Relaxed surfaces of Ge3As2Te6 (R-3m)

Miller indices refer to the conventional cell with roughly a = 4.2 Å, c = 61.3 Å. A slab's termination, or an adsorbate's site, needn't be the most stable one. Unless it was free, the lattice is the bulk crystal's, which may come from another functional.

A (0001) slab (2 As, 3 Ge and 6 Te atoms), relaxed in r2SCAN+rVV10:
11
Lattice="4.1673 0 0 -2.0836 3.609 0 0 0 31.5435" pbc="T T F"
Te 0 0 7.235
As 2.084 1.203 8.73
Te 0 2.406 10.597
Ge 0 0 12.261
Te 2.084 1.203 14.052
Ge 0 2.406 15.772
Te 0 0 17.492
Ge 2.084 1.203 19.282
Te 0 2.406 20.947
As 0 0 22.813
Te 2.084 1.203 24.309

A (0001) slab (4 As, 6 Ge and 12 Te atoms), relaxed in r2SCAN+rVV10 with the first 12 atoms held:
22
Lattice="4.1673 0 0 -2.0836 3.609 0 0 0 51.5629" pbc="T T F"
Ge 0 2.406 15.772
Te 0 0 17.523
Ge 2.084 1.203 19.301
Te 0 2.406 21.018
As 0 0 22.868
Te 2.084 1.203 24.414
Te 0 2.406 27.149
As 0 0 28.695
Te 2.084 1.203 30.545
Ge 0 2.406 32.262
Te 0 0 34.04
Ge 2.084 1.203 35.791
Te 0 0 7.265
As 2.084 1.203 8.757
Te 0 2.406 10.623
Ge 0 0 12.278
Te 2.084 1.203 14.071
Te 0 2.406 37.492
Ge 0 0 39.285
Te 2.084 1.203 40.94
As 0 2.406 42.806
Te 0 0 44.298
